Relaxed structures from a DFT study of Nb on W's site in free-standing monolayer WSSe (Janus 2H)

They can include metastable forms and reference structures, such as a clean host or a free molecule. Learned potentials proposed many of the starting structures, and made any amorphous part.

A slab (NbS36Se36W35, charge +2, net moment 1 μB), relaxed in r2SCAN+rVV10:
108
Lattice="19.4011 0 0 -9.7005 16.8018 0 0 0 19" pbc="T T F"
Se 0 1.899 7.902
Se 3.228 1.862 7.903
Se 6.467 1.868 7.879
Se 9.701 1.868 7.868
Se 12.935 1.868 7.879
Se 16.174 1.861 7.905
Se -1.622 4.681 7.883
Se 1.621 4.679 7.885
Se 4.852 4.664 7.879
Se 8.084 4.666 7.872
Se 11.317 4.667 7.871
Se 14.55 4.665 7.878
Se -3.236 7.47 7.868
Se 0.001 7.47 7.87
Se 3.236 7.469 7.869
Se 6.469 7.465 7.869
Se 9.701 7.466 7.872
Se 12.932 7.465 7.869
Se -4.848 10.263 7.869
Se -1.616 10.266 7.862
Se 1.616 10.267 7.861
Se 4.849 10.262 7.868
Se 8.086 10.265 7.879
Se 11.315 10.267 7.879
Se -6.456 13.055 7.883
Se -3.229 13.065 7.87
Se 0.001 13.066 7.861
Se 3.23 13.064 7.87
Se 6.457 13.056 7.883
Se 9.701 13.074 7.905
Se -8.054 15.85 7.903
Se 8.054 15.85 7.904
Se -4.834 15.864 7.885
Se -1.613 15.867 7.869
Se 1.612 15.868 7.868
Se 4.836 15.864 7.883
W 6.483 0 9.577
W 9.699 -0.001 9.568
W -1.619 2.837 9.602
W 1.623 2.833 9.601
W 4.849 2.798 9.585
W 8.09 2.798 9.573
W 11.313 2.801 9.572
W 14.549 2.8 9.585
W -3.241 5.614 9.577
W -0.002 5.613 9.579
W 3.242 5.611 9.577
W 6.469 5.604 9.573
W 9.699 5.599 9.571
W 12.933 5.602 9.572
W -1.616 8.406 9.567
W 1.618 8.408 9.567
W 4.85 8.399 9.568
W 8.083 8.395 9.573
W 11.319 8.398 9.573
W 14.549 8.399 9.568
W -6.459 11.186 9.577
W -3.227 11.197 9.567
W 0 11.199 9.562
W 3.229 11.194 9.566
W 6.46 11.189 9.577
W 9.7 11.198 9.585
W -8.052 13.978 9.602
W -4.838 13.992 9.58
W -1.608 13.996 9.567
W 1.611 13.999 9.566
W 4.837 13.993 9.579
W 8.055 13.976 9.603
Nb -9.7 16.799 9.634
W -6.432 16.788 9.602
W 3.22 16.8 9.576
W 6.43 16.787 9.603
S -0.001 1.936 11.137
S 3.243 1.87 11.117
S 6.478 1.867 11.107
S 9.701 1.865 11.103
S 12.924 1.867 11.106
S 16.159 1.869 11.115
S -1.625 4.706 11.116
S 1.625 4.703 11.115
S 4.857 4.674 11.107
S 8.086 4.667 11.102
S 11.315 4.667 11.102
S 14.544 4.676 11.107
S -3.235 7.479 11.102
S 0 7.484 11.102
S 3.234 7.478 11.102
S 6.466 7.466 11.103
S 9.701 7.464 11.102
S 12.935 7.467 11.103
S -4.839 10.26 11.102
S -1.611 10.268 11.098
S 1.613 10.268 11.098
S 4.84 10.259 11.102
S 8.08 10.256 11.107
S 11.321 10.256 11.107
S -6.436 13.039 11.116
S 6.437 13.039 11.116
S -3.217 13.057 11.102
S 0.001 13.062 11.098
S 3.219 13.058 11.101
S 9.7 13.058 11.115
S -8.022 15.83 11.137
S 8.024 15.832 11.139
S -4.812 15.856 11.115
S -1.604 15.861 11.103
S 1.605 15.861 11.102
S 4.811 15.855 11.116

A slab (NbS36Se36W35, charge +1, net moment 2 μB), relaxed in r2SCAN+rVV10:
108
Lattice="19.4011 0 0 -9.7005 16.8018 0 0 0 19" pbc="T T F"
Se -0.003 1.904 7.892
Se 3.235 1.867 7.894
Se 6.468 1.866 7.878
Se 9.699 1.869 7.872
Se 12.936 1.869 7.88
Se 16.173 1.861 7.903
Se -1.619 4.686 7.881
Se 1.623 4.676 7.886
Se 4.851 4.668 7.878
Se 8.085 4.668 7.873
Se 11.316 4.666 7.874
Se 14.548 4.667 7.878
Se -3.235 7.47 7.871
Se 0 7.473 7.87
Se 3.236 7.472 7.869
Se 6.468 7.464 7.872
Se 9.699 7.467 7.874
Se 12.934 7.467 7.871
Se -4.849 10.264 7.871
Se -1.614 10.269 7.865
Se 1.616 10.266 7.866
Se 4.847 10.263 7.871
Se 8.087 10.267 7.88
Se 11.315 10.265 7.878
Se -6.452 13.056 7.88
Se -3.228 13.065 7.87
Se -0.001 13.068 7.866
Se 3.229 13.065 7.873
Se 6.453 13.053 7.881
Se 9.698 13.075 7.903
Se -8.053 15.847 7.891
Se -4.84 15.869 7.886
Se -1.611 15.868 7.868
Se 1.611 15.867 7.871
Se 4.831 15.864 7.881
Se 8.055 15.851 7.906
Nb 0.022 0.011 9.626
W 3.251 -0.001 9.593
W 9.701 0 9.57
W 12.917 0 9.577
W -1.625 2.844 9.596
W 1.625 2.815 9.594
W 4.857 2.804 9.581
W 8.084 2.803 9.573
W 11.313 2.798 9.574
W 14.553 2.803 9.584
W 0.003 5.618 9.578
W 3.238 5.617 9.576
W 6.47 5.599 9.573
W 9.702 5.601 9.572
W 12.93 5.605 9.573
W 16.16 5.609 9.576
W -4.849 8.401 9.57
W -1.618 8.409 9.568
W 1.618 8.403 9.568
W 4.851 8.401 9.571
W 8.08 8.398 9.574
W 11.319 8.395 9.573
W -3.227 11.196 9.568
W 0.002 11.202 9.565
W 3.226 11.197 9.569
W 6.459 11.186 9.577
W 9.704 11.201 9.584
W 12.938 11.19 9.576
W -8.05 13.972 9.596
W -4.834 13.995 9.577
W -1.614 14.001 9.568
W 1.61 13.996 9.569
W 4.84 13.995 9.579
W 8.045 13.976 9.599
W -3.216 16.797 9.576
W 6.426 16.78 9.599
S -0.005 1.939 11.135
S 3.248 1.874 11.115
S 6.476 1.864 11.106
S 9.698 1.867 11.104
S 12.927 1.869 11.107
S 16.162 1.868 11.111
S -1.622 4.707 11.114
S 1.625 4.694 11.109
S 4.853 4.676 11.106
S 8.088 4.669 11.105
S 11.315 4.666 11.103
S 14.543 4.676 11.108
S -3.234 7.477 11.102
S -0.001 7.485 11.104
S 3.236 7.48 11.106
S 6.466 7.464 11.104
S 9.699 7.466 11.103
S 12.937 7.468 11.104
S -4.842 10.263 11.102
S -1.611 10.271 11.1
S 1.613 10.267 11.1
S 4.839 10.261 11.104
S 8.082 10.26 11.107
S 11.322 10.256 11.108
S -6.434 13.044 11.114
S 6.436 13.038 11.118
S -3.219 13.058 11.103
S -0.003 13.065 11.1
S 3.221 13.06 11.103
S 9.699 13.063 11.111
S -8.023 15.827 11.135
S 8.029 15.836 11.128
S -4.822 15.862 11.109
S -1.605 15.864 11.105
S 1.605 15.861 11.104
S 4.809 15.856 11.117

A slab (NbS36Se36W35, charge +1), relaxed in r2SCAN+rVV10:
108
Lattice="19.4011 0 0 -9.7005 16.8018 0 0 0 19" pbc="T T F"
Se -0.003 1.897 7.894
Se 3.235 1.87 7.886
Se 6.473 1.866 7.871
Se 9.699 1.866 7.868
Se 12.936 1.87 7.877
Se 16.182 1.858 7.905
Se -1.619 4.691 7.873
Se 1.626 4.675 7.883
Se 4.85 4.665 7.876
Se 8.085 4.669 7.869
Se 11.32 4.665 7.872
Se 14.548 4.662 7.877
Se -3.233 7.469 7.869
Se 0.001 7.471 7.869
Se 3.236 7.473 7.865
Se 6.471 7.464 7.87
Se 9.699 7.464 7.869
Se 12.933 7.468 7.868
Se -4.849 10.263 7.865
Se -1.615 10.269 7.862
Se 1.619 10.266 7.864
Se 4.846 10.261 7.866
Se 8.084 10.268 7.876
Se 11.321 10.262 7.871
Se -6.461 13.061 7.881
Se -3.226 13.063 7.863
Se -0.001 13.064 7.862
Se 3.23 13.064 7.869
Se 6.463 13.055 7.883
Se 9.697 13.063 7.887
Se -8.049 15.847 7.869
Se -4.842 15.866 7.881
Se -1.613 15.868 7.865
Se 1.614 15.865 7.87
Se 4.828 15.857 7.873
Se 8.054 15.854 7.894
W 3.251 0.012 9.585
W 12.924 0.005 9.573
W 1.616 2.813 9.588
W 4.864 2.795 9.575
W 8.087 2.806 9.568
W 11.31 2.795 9.57
W 14.56 2.794 9.581
W -1.615 2.862 9.594
W 0.006 5.611 9.574
W 3.24 5.623 9.574
W 6.466 5.597 9.57
W 9.705 5.597 9.569
W 12.934 5.608 9.57
W 16.157 5.605 9.573
W -4.846 8.399 9.566
W -1.615 8.412 9.566
W 1.616 8.402 9.566
W 4.853 8.398 9.567
W 8.085 8.402 9.57
W 11.313 8.393 9.569
W -6.459 11.194 9.57
W -3.233 11.196 9.563
W 0.004 11.198 9.562
W 3.231 11.2 9.566
W 6.45 11.183 9.574
W 9.711 11.19 9.576
W -4.827 13.987 9.572
W -1.612 14.002 9.563
W 1.607 13.993 9.566
W 4.844 13.99 9.575
W 8.072 13.994 9.589
W 11.315 13.978 9.585
Nb -9.655 16.774 9.613
W -3.224 16.797 9.57
W 0.002 16.798 9.566
W 6.414 16.768 9.594
S -0.006 1.926 11.122
S 3.248 1.875 11.109
S 6.48 1.863 11.101
S 9.697 1.863 11.099
S 12.926 1.87 11.104
S 16.174 1.862 11.101
S -1.622 4.712 11.114
S 1.63 4.693 11.106
S 4.852 4.67 11.1
S 8.087 4.67 11.1
S 11.319 4.665 11.099
S 14.544 4.671 11.104
S -3.231 7.476 11.097
S -0.001 7.481 11.1
S 3.235 7.481 11.103
S 6.47 7.465 11.099
S 9.699 7.462 11.1
S 12.935 7.471 11.099
S -4.843 10.261 11.099
S -1.613 10.273 11.096
S 1.616 10.267 11.096
S 4.838 10.258 11.103
S 8.081 10.263 11.101
S 11.326 10.256 11.102
S 6.451 13.043 11.106
S -6.448 13.052 11.099
S -3.218 13.058 11.098
S -0.004 13.061 11.096
S 3.221 13.061 11.1
S 9.7 13.05 11.109
S -8.018 15.829 11.138
S 4.808 15.849 11.115
S 8.029 15.843 11.122
S -4.828 15.858 11.098
S -1.609 15.864 11.099
S 1.609 15.86 11.097

A slab (NbS36Se36W35, net moment 1 μB), relaxed in r2SCAN+rVV10:
108
Lattice="19.4011 0 0 -9.7005 16.8018 0 0 0 19" pbc="T T F"
Se -0.001 1.899 7.888
Se 3.234 1.867 7.885
Se 6.47 1.867 7.873
Se 9.7 1.867 7.871
Se 12.936 1.868 7.877
Se 16.178 1.86 7.901
Se -1.619 4.687 7.874
Se 1.623 4.676 7.88
Se 4.851 4.666 7.876
Se 8.085 4.667 7.872
Se 11.318 4.666 7.874
Se 14.55 4.664 7.877
Se -3.234 7.471 7.871
Se 0.002 7.472 7.871
Se 3.236 7.471 7.869
Se 6.469 7.466 7.872
Se 9.7 7.465 7.871
Se 12.933 7.467 7.871
Se -4.848 10.264 7.868
Se -1.615 10.268 7.866
Se 1.617 10.267 7.868
Se 4.848 10.263 7.869
Se 8.084 10.266 7.876
Se 11.318 10.264 7.873
Se -6.46 13.059 7.878
Se -3.229 13.065 7.868
Se 0 13.065 7.866
Se 3.23 13.063 7.871
Se 6.462 13.057 7.88
Se 9.7 13.067 7.884
Se -8.049 15.848 7.866
Se -4.84 15.866 7.878
Se -1.613 15.867 7.868
Se 1.613 15.866 7.871
Se 4.831 15.859 7.873
Se 8.055 15.852 7.888
W 3.254 0.002 9.581
W 12.924 0 9.573
W 1.622 2.817 9.585
W 4.856 2.799 9.575
W 8.086 2.802 9.57
W 11.315 2.798 9.571
W 14.553 2.798 9.579
W -1.616 2.851 9.59
W -3.239 5.609 9.573
W 0.003 5.612 9.574
W 3.239 5.615 9.573
W 6.469 5.6 9.571
W 9.702 5.599 9.57
W 12.934 5.603 9.571
W -4.849 8.401 9.568
W -1.615 8.408 9.568
W 1.618 8.404 9.568
W 4.85 8.4 9.569
W 8.085 8.399 9.571
W 11.317 8.397 9.57
W -6.459 11.192 9.571
W -3.23 11.198 9.566
W 0.001 11.2 9.566
W 3.231 11.197 9.568
W 6.456 11.189 9.573
W 9.705 11.196 9.575
W -4.836 13.993 9.572
W -1.613 13.999 9.566
W 1.611 13.996 9.568
W 4.841 13.992 9.574
W 8.072 13.988 9.584
W 11.325 13.982 9.581
Nb -9.666 16.781 9.607
W -3.222 16.799 9.571
W 0 16.8 9.568
W 6.423 16.775 9.59
S -0.003 1.926 11.122
S 3.244 1.87 11.106
S 6.475 1.865 11.101
S 9.699 1.865 11.1
S 12.928 1.867 11.104
S 16.171 1.864 11.101
S -1.621 4.705 11.113
S 1.626 4.69 11.107
S 4.853 4.67 11.101
S 8.086 4.668 11.101
S 11.317 4.667 11.1
S 14.547 4.671 11.104
S -3.233 7.477 11.1
S 0.001 7.48 11.101
S 3.235 7.477 11.103
S 6.468 7.466 11.1
S 9.701 7.465 11.101
S 12.935 7.469 11.1
S -4.843 10.263 11.1
S -1.614 10.27 11.098
S 1.615 10.268 11.099
S 4.843 10.261 11.103
S 8.082 10.263 11.101
S 11.322 10.261 11.101
S 6.451 13.047 11.106
S -6.449 13.052 11.101
S -3.223 13.061 11.1
S -0.001 13.064 11.098
S 3.223 13.06 11.101
S 9.702 13.057 11.106
S -8.021 15.831 11.134
S 8.031 15.84 11.122
S -4.828 15.86 11.102
S -1.61 15.864 11.1
S 1.609 15.862 11.099
S 4.815 15.852 11.112

A slab (NbS36Se36W35, charge +1, net moment 2 μB), relaxed in HSE06:
108
Lattice="19.3317 0 0 -9.6658 16.7417 0 0 0 19" pbc="T T F"
Se -0.003 1.898 7.902
Se 3.223 1.861 7.895
Se 6.446 1.861 7.88
Se 9.665 1.863 7.876
Se 12.889 1.863 7.886
Se 16.116 1.854 7.915
Se 11.276 4.65 7.879
Se 14.496 4.649 7.883
Se -1.614 4.673 7.88
Se 1.619 4.659 7.888
Se 4.835 4.652 7.88
Se 8.057 4.651 7.876
Se -3.224 7.444 7.874
Se 0.002 7.447 7.873
Se 3.226 7.445 7.871
Se 6.446 7.438 7.875
Se 9.665 7.44 7.879
Se 12.887 7.44 7.874
Se -4.831 10.227 7.874
Se -1.608 10.232 7.867
Se 1.611 10.231 7.869
Se 4.83 10.226 7.877
Se 8.058 10.23 7.886
Se 11.274 10.229 7.883
Se -6.426 13.007 7.88
Se -3.216 13.02 7.873
Se 0 13.021 7.869
Se 3.217 13.018 7.879
Se 6.428 13.006 7.886
Se 9.664 13.03 7.914
Se -8.024 15.79 7.901
Se -4.821 15.814 7.888
Se -1.605 15.812 7.871
Se 1.605 15.812 7.877
Se 4.811 15.806 7.886
Se 8.027 15.795 7.927
Nb 0.035 0.018 9.637
W 3.242 0.002 9.592
W 9.665 0.002 9.57
W 12.873 0 9.579
W -1.618 2.848 9.599
W 1.623 2.806 9.592
W 4.839 2.794 9.579
W 8.056 2.794 9.572
W 11.273 2.789 9.574
W 14.499 2.794 9.586
W 0.003 5.596 9.575
W 3.228 5.597 9.574
W 6.448 5.58 9.572
W 9.666 5.581 9.572
W 12.885 5.585 9.573
W 16.103 5.589 9.574
W -4.833 8.371 9.569
W -1.611 8.379 9.566
W 1.614 8.374 9.567
W 4.834 8.369 9.57
W 8.051 8.368 9.574
W 11.28 8.366 9.573
W 6.437 11.148 9.579
W -3.214 11.157 9.566
W 0.001 11.162 9.564
W 3.215 11.156 9.57
W 9.669 11.16 9.586
W 12.892 11.15 9.574
W -8.009 13.916 9.598
W -4.818 13.946 9.575
W 1.603 13.948 9.57
W 4.823 13.946 9.581
W 8.008 13.919 9.606
W -1.607 13.952 9.567
W -3.204 16.738 9.574
W 6.392 16.717 9.606
S -0.006 1.941 11.133
S 3.238 1.869 11.113
S 6.453 1.859 11.101
S 9.662 1.861 11.101
S 12.878 1.863 11.106
S 16.107 1.864 11.111
S -1.615 4.699 11.114
S 1.621 4.678 11.105
S 4.837 4.659 11.101
S 8.058 4.652 11.1
S 11.275 4.651 11.1
S 14.492 4.661 11.106
S 6.443 7.437 11.1
S 9.665 7.439 11.1
S 12.891 7.442 11.101
S -3.222 7.451 11.097
S 0 7.457 11.097
S 3.224 7.451 11.101
S -4.824 10.226 11.097
S -1.606 10.234 11.095
S 1.606 10.23 11.096
S 4.822 10.222 11.101
S 8.053 10.221 11.106
S 11.283 10.219 11.105
S -6.405 12.993 11.114
S -3.208 13.013 11.097
S -0.003 13.018 11.096
S 3.207 13.013 11.1
S 6.408 12.988 11.121
S 9.668 13.017 11.11
S -7.987 15.766 11.133
S -4.804 15.807 11.105
S -1.601 15.807 11.101
S 1.598 15.806 11.101
S 4.786 15.797 11.122
S 7.999 15.779 11.125

A slab (NbS36Se36W35, charge +1), relaxed in HSE06:
108
Lattice="19.3317 0 0 -9.6658 16.7417 0 0 0 19" pbc="T T F"
Se -0.003 1.891 7.904
Se 3.226 1.865 7.883
Se 6.451 1.861 7.869
Se 9.664 1.861 7.867
Se 12.89 1.864 7.877
Se 16.127 1.85 7.914
Se 11.279 4.649 7.872
Se 14.497 4.646 7.877
Se -1.613 4.681 7.866
Se 1.62 4.658 7.883
Se 4.834 4.651 7.876
Se 8.057 4.653 7.868
Se -3.223 7.445 7.871
Se 0.003 7.446 7.87
Se 3.225 7.447 7.865
Se 6.447 7.439 7.87
Se 9.665 7.438 7.868
Se 12.886 7.441 7.867
Se -4.832 10.228 7.864
Se -1.61 10.234 7.861
Se 1.612 10.23 7.865
Se 4.829 10.225 7.865
Se 8.055 10.23 7.876
Se 11.279 10.224 7.869
Se -6.44 13.014 7.881
Se -3.217 13.018 7.862
Se -0.002 13.019 7.861
Se 3.218 13.016 7.87
Se 6.442 13.01 7.883
Se 9.664 13.015 7.883
Se -8.02 15.792 7.86
Se -4.825 15.812 7.881
Se -1.608 15.812 7.864
Se 1.607 15.81 7.871
Se 4.806 15.798 7.866
Se 8.027 15.799 7.904
W 3.235 0.015 9.577
W 6.456 -0.001 9.564
W 9.665 -0.001 9.562
W 12.881 0.005 9.568
W 1.618 2.801 9.584
W 4.846 2.786 9.57
W 8.058 2.796 9.564
W 11.271 2.786 9.566
W 14.505 2.787 9.578
W -1.606 2.872 9.592
W 0.002 5.59 9.569
W 3.228 5.602 9.569
W 6.446 5.579 9.565
W 9.668 5.579 9.564
W 12.889 5.587 9.566
W 16.102 5.584 9.568
W -4.833 8.372 9.562
W -1.609 8.383 9.561
W 1.613 8.373 9.562
W 4.834 8.37 9.563
W 8.057 8.37 9.565
W 11.274 8.365 9.564
W 6.428 11.145 9.569
W -6.437 11.151 9.564
W -3.221 11.159 9.558
W 0.002 11.16 9.558
W 3.221 11.158 9.562
W 9.676 11.152 9.57
W -4.814 13.94 9.567
W 1.601 13.944 9.561
W 4.826 13.944 9.569
W 8.049 13.94 9.584
W 11.27 13.933 9.577
W -1.608 13.951 9.558
Nb -9.599 16.703 9.611
W 6.376 16.696 9.592
S -0.009 1.917 11.111
S 3.24 1.869 11.105
S 6.457 1.858 11.095
S 9.662 1.858 11.093
S 12.879 1.864 11.098
S 16.12 1.854 11.091
S 11.278 4.65 11.091
S -1.615 4.704 11.115
S 1.624 4.675 11.1
S 4.836 4.655 11.093
S 8.058 4.653 11.093
S 14.491 4.656 11.098
S 6.447 7.439 11.091
S 9.665 7.437 11.093
S 12.888 7.445 11.093
S -3.221 7.451 11.089
S 0 7.455 11.092
S 3.224 7.454 11.097
S -4.827 10.227 11.091
S -1.609 10.237 11.089
S 1.61 10.231 11.089
S 4.822 10.222 11.097
S 8.053 10.226 11.093
S 11.285 10.22 11.095
S -6.428 13.008 11.09
S -3.209 13.014 11.091
S -0.005 13.016 11.089
S 3.21 13.014 11.092
S 6.429 12.997 11.1
S 9.667 13.001 11.105
S -7.986 15.772 11.14
S -4.813 15.805 11.09
S -1.604 15.808 11.091
S 1.602 15.806 11.089
S 4.784 15.788 11.115
S 8.001 15.79 11.111

A slab (NbS36Se36W35, net moment 1 μB), relaxed in HSE06:
108
Lattice="19.3317 0 0 -9.6658 16.7417 0 0 0 19" pbc="T T F"
Se -0.001 1.891 7.899
Se 3.223 1.86 7.887
Se 6.446 1.861 7.876
Se 9.665 1.861 7.874
Se 12.889 1.862 7.88
Se 16.121 1.854 7.911
Se 14.498 4.648 7.88
Se -1.612 4.675 7.874
Se 1.618 4.658 7.884
Se 4.834 4.65 7.88
Se 8.056 4.651 7.875
Se 11.277 4.65 7.877
Se -3.224 7.446 7.875
Se 0.003 7.446 7.875
Se 3.225 7.444 7.873
Se 6.446 7.439 7.876
Se 9.666 7.44 7.875
Se 12.887 7.441 7.874
Se -4.831 10.229 7.871
Se -1.61 10.232 7.869
Se 1.611 10.23 7.871
Se 4.831 10.227 7.872
Se 8.055 10.23 7.879
Se 11.277 10.228 7.876
Se -6.439 13.013 7.88
Se -3.219 13.02 7.871
Se -0.001 13.019 7.869
Se 3.219 13.015 7.874
Se 6.441 13.011 7.883
Se 9.667 13.02 7.886
Se -8.02 15.792 7.865
Se -4.823 15.811 7.88
Se -1.609 15.811 7.871
Se 1.605 15.81 7.874
Se 4.811 15.801 7.873
Se 8.028 15.797 7.898
W 3.241 0.002 9.579
W 6.455 -0.002 9.569
W 9.664 0 9.567
W 12.878 0 9.571
W 1.622 2.806 9.585
W 4.838 2.79 9.574
W 8.057 2.792 9.569
W 11.275 2.789 9.57
W 14.498 2.791 9.579
W -1.608 2.854 9.592
W -3.227 5.589 9.572
W 0.002 5.592 9.573
W 3.227 5.593 9.573
W 6.446 5.581 9.57
W 9.666 5.58 9.569
W 12.888 5.583 9.57
W -4.834 8.373 9.567
W -1.61 8.377 9.567
W 1.614 8.375 9.568
W 4.833 8.371 9.569
W 8.056 8.368 9.57
W 11.277 8.368 9.569
W -6.437 11.152 9.569
W -3.219 11.159 9.565
W 0 11.161 9.564
W 3.22 11.156 9.567
W 6.435 11.15 9.572
W 9.669 11.157 9.573
W -4.822 13.945 9.57
W -1.608 13.949 9.564
W 1.606 13.947 9.566
W 4.823 13.944 9.572
W 8.047 13.934 9.584
W 11.284 13.933 9.579
Nb -9.619 16.715 9.608
W 6.391 16.707 9.592
S -0.004 1.916 11.116
S 3.234 1.862 11.104
S 6.452 1.859 11.097
S 9.664 1.859 11.095
S 12.88 1.86 11.1
S 16.114 1.857 11.095
S -1.615 4.695 11.113
S 1.62 4.672 11.104
S 4.837 4.654 11.097
S 8.057 4.651 11.096
S 11.276 4.651 11.095
S 14.495 4.656 11.1
S 3.224 7.45 11.099
S 6.445 7.44 11.096
S 9.666 7.439 11.096
S 12.888 7.443 11.095
S -3.223 7.451 11.094
S 0.002 7.453 11.096
S -4.827 10.228 11.095
S -1.609 10.234 11.093
S 1.609 10.232 11.094
S 4.826 10.225 11.098
S 8.053 10.226 11.097
S 11.281 10.225 11.097
S -6.428 13.006 11.097
S -3.214 13.017 11.094
S -0.002 13.018 11.093
S 3.212 13.013 11.096
S 6.43 13.002 11.103
S 9.67 13.01 11.104
S -7.99 15.774 11.135
S -4.812 15.805 11.097
S -1.605 15.807 11.095
S 1.601 15.807 11.094
S 4.792 15.792 11.112
S 8.004 15.786 11.115

A slab (NbS36Se36W35, charge +2, net moment 1 μB), relaxed in HSE06:
108
Lattice="19.3317 0 0 -9.6658 16.7417 0 0 0 19" pbc="T T F"
Se -0.004 1.897 7.902
Se 3.223 1.862 7.896
Se 6.448 1.861 7.88
Se 9.664 1.862 7.875
Se 12.889 1.865 7.886
Se 16.12 1.852 7.915
Se 11.278 4.649 7.878
Se 14.495 4.648 7.882
Se -1.614 4.676 7.881
Se 1.621 4.659 7.889
Se 4.834 4.65 7.881
Se 8.057 4.653 7.875
Se -3.222 7.444 7.874
Se 0.001 7.446 7.872
Se 3.226 7.447 7.871
Se 6.448 7.437 7.875
Se 9.664 7.439 7.878
Se 12.887 7.442 7.872
Se -4.832 10.226 7.873
Se -1.608 10.234 7.865
Se 1.613 10.23 7.867
Se 4.83 10.225 7.876
Se 8.058 10.232 7.884
Se 11.276 10.228 7.882
Se -6.426 13.008 7.879
Se -3.213 13.019 7.872
Se -0.001 13.02 7.867
Se 3.217 13.02 7.877
Se 6.43 13.004 7.883
Se 9.663 13.029 7.914
Se -8.022 15.789 7.902
Se -4.822 15.812 7.887
Se -1.606 15.814 7.871
Se 1.607 15.811 7.875
Se 4.811 15.804 7.884
Se 8.026 15.796 7.927
Nb 0.037 0.015 9.638
W 3.244 0.005 9.593
W 9.669 -0.001 9.57
W 12.873 0.003 9.578
W 1.618 2.805 9.594
W 4.843 2.791 9.58
W 8.058 2.797 9.572
W 11.268 2.788 9.574
W 14.505 2.79 9.587
W -1.615 2.852 9.6
W 0.005 5.595 9.576
W 3.23 5.602 9.575
W 6.444 5.579 9.573
W 9.67 5.578 9.572
W 12.887 5.589 9.573
W 16.098 5.588 9.575
W -4.831 8.368 9.569
W -1.609 8.384 9.566
W 1.611 8.374 9.567
W 4.837 8.366 9.57
W 8.052 8.371 9.574
W 11.278 8.365 9.573
W 6.436 11.147 9.578
W -6.439 11.154 9.574
W -3.217 11.155 9.566
W 0.004 11.159 9.563
W 3.215 11.159 9.569
W 9.671 11.157 9.586
W -8.011 13.913 9.6
W -4.815 13.944 9.575
W 1.6 13.947 9.569
W 4.827 13.942 9.58
W 8.006 13.921 9.606
W -1.605 13.955 9.566
W -3.208 16.737 9.574
W 6.388 16.715 9.607
S -0.008 1.94 11.135
S 3.238 1.872 11.116
S 6.457 1.858 11.104
S 9.661 1.859 11.102
S 12.878 1.866 11.106
S 16.11 1.862 11.112
S 11.278 4.65 11.102
S -1.616 4.702 11.115
S 1.624 4.679 11.107
S 4.835 4.656 11.104
S 8.058 4.655 11.103
S 14.49 4.659 11.107
S 6.446 7.437 11.103
S 9.664 7.437 11.101
S 12.89 7.445 11.103
S -3.219 7.451 11.098
S -0.001 7.457 11.099
S 3.223 7.455 11.103
S -4.825 10.224 11.098
S -1.606 10.237 11.097
S 1.609 10.23 11.097
S 4.82 10.221 11.101
S 8.053 10.224 11.108
S 11.286 10.219 11.106
S -6.404 12.995 11.116
S -3.204 13.012 11.098
S -0.004 13.015 11.097
S 3.207 13.015 11.1
S 6.409 12.987 11.123
S 9.665 13.014 11.112
S -7.984 15.765 11.135
S -4.804 15.803 11.108
S -1.601 15.81 11.102
S 1.601 15.805 11.102
S 4.784 15.793 11.122
S 7.999 15.781 11.126

A slab (NbS36Se36W35, charge -1), relaxed in r2SCAN+rVV10:
108
Lattice="19.4011 0 0 -9.7005 16.8018 0 0 0 19" pbc="T T F"
Se 0.001 1.896 7.867
Se 3.231 1.864 7.885
Se 6.467 1.865 7.879
Se 9.702 1.866 7.878
Se 12.936 1.866 7.881
Se 16.172 1.864 7.888
Se -1.619 4.673 7.881
Se 1.619 4.673 7.88
Se 4.85 4.666 7.878
Se 8.084 4.666 7.878
Se 11.318 4.666 7.879
Se 14.552 4.666 7.88
Se -3.233 7.469 7.876
Se 0 7.469 7.876
Se 3.234 7.469 7.876
Se 6.467 7.467 7.877
Se 9.701 7.467 7.878
Se 12.934 7.467 7.878
Se -4.847 10.266 7.875
Se -1.615 10.267 7.875
Se 1.617 10.268 7.875
Se 4.849 10.266 7.876
Se 8.084 10.268 7.879
Se 11.317 10.268 7.879
Se -6.461 13.062 7.879
Se -3.23 13.066 7.876
Se 0.001 13.067 7.875
Se 3.233 13.067 7.877
Se 6.462 13.062 7.881
Se 9.701 13.072 7.885
Se -8.058 15.853 7.867
Se -4.842 15.866 7.879
Se -1.613 15.866 7.876
Se 1.616 15.867 7.877
Se 4.844 15.867 7.882
Se 8.058 15.853 7.869
Nb 0.001 0 9.591
W -1.618 2.816 9.581
W 1.621 2.815 9.58
W 4.852 2.8 9.576
W 8.085 2.8 9.575
W 11.317 2.8 9.576
W 14.551 2.8 9.579
W -3.235 5.608 9.576
W 0 5.609 9.577
W 3.235 5.608 9.575
W 6.467 5.6 9.575
W 9.701 5.6 9.575
W 12.935 5.601 9.575
W -4.848 8.402 9.574
W -1.616 8.404 9.573
W 1.616 8.403 9.573
W 4.848 8.402 9.574
W 8.084 8.4 9.575
W 11.318 8.4 9.575
W -6.46 11.195 9.575
W -3.23 11.199 9.573
W 0.001 11.2 9.573
W 3.231 11.199 9.574
W 6.46 11.195 9.576
W 9.701 11.201 9.577
W -8.071 13.99 9.58
W -4.842 13.997 9.576
W -1.613 13.999 9.574
W 1.615 13.999 9.575
W 4.843 13.997 9.578
W 8.073 13.99 9.582
W -6.45 16.795 9.58
W -3.225 16.798 9.576
W 0.001 16.799 9.575
W 3.226 16.798 9.578
W 6.452 16.795 9.583
S 0.002 1.917 11.132
S 3.236 1.866 11.103
S 6.47 1.865 11.104
S 9.701 1.865 11.105
S 12.933 1.866 11.106
S 16.168 1.867 11.106
S -1.62 4.683 11.109
S 1.621 4.681 11.108
S 4.851 4.668 11.104
S 8.084 4.667 11.104
S 11.317 4.667 11.105
S 14.551 4.67 11.106
S -3.232 7.473 11.105
S 0 7.474 11.105
S 3.233 7.472 11.105
S 6.466 7.467 11.103
S 9.701 7.467 11.104
S 12.935 7.468 11.103
S -4.845 10.265 11.105
S -1.614 10.268 11.104
S 1.615 10.268 11.104
S 4.845 10.265 11.106
S 8.082 10.266 11.104
S 11.32 10.266 11.104
S -6.455 13.057 11.108
S -3.227 13.064 11.105
S 0.001 13.065 11.104
S 3.228 13.064 11.106
S 6.456 13.056 11.109
S 9.702 13.066 11.105
S -8.038 15.842 11.131
S 8.042 15.842 11.133
S -4.834 15.863 11.108
S -1.612 15.864 11.106
S 1.612 15.864 11.107
S 4.836 15.863 11.111
